Relaxed point defects in GeTiTe (P4/nmm)

Each is one defect in a periodic cell, named by the atoms that it adds and removes. Nearby atoms may have rearranged, and its site needn't be the most stable one. Unless it was free, the lattice is the bulk crystal's, which may come from another functional.

One interstitial O atom (Ge8OTe8Ti8), relaxed in r2SCAN with the lattice free:
25
Lattice="7.203 -0.0001 0.0004 3.602 -3.548 -10.4411 -14.4068 14.4846 20.7722" pbc="T T T"
Ti 4.594 -2.532 -8.458
Ti 7.998 -2.532 -8.458
Te 0.903 0.902 -3.319
Te 4.486 0.902 -3.319
Ge 2.694 0.976 -0.172
Ge -0.907 0.951 -0.051
Ge -2.708 2.8 -0.042
Ge 0.894 2.8 -0.042
Ti -2.661 4.607 2.005
Ti 0.846 4.607 2.005
Te -0.907 2.775 3.283
Te 2.694 3.099 3.67
Te -4.509 5.789 3.761
Te -6.302 8.155 7.055
Te -2.716 8.155 7.055
Ti -0.908 6.345 8.324
Ti -4.509 6.319 8.36
Ge -8.111 8.192 10.42
Ge -4.509 8.204 10.367
Ge -9.896 10.044 10.384
Ge -6.326 10.044 10.384
O -8.111 11.566 13.054
Te -4.509 10.14 13.606
Ti -11.712 13.537 18.74
Ti -8.111 13.568 18.774
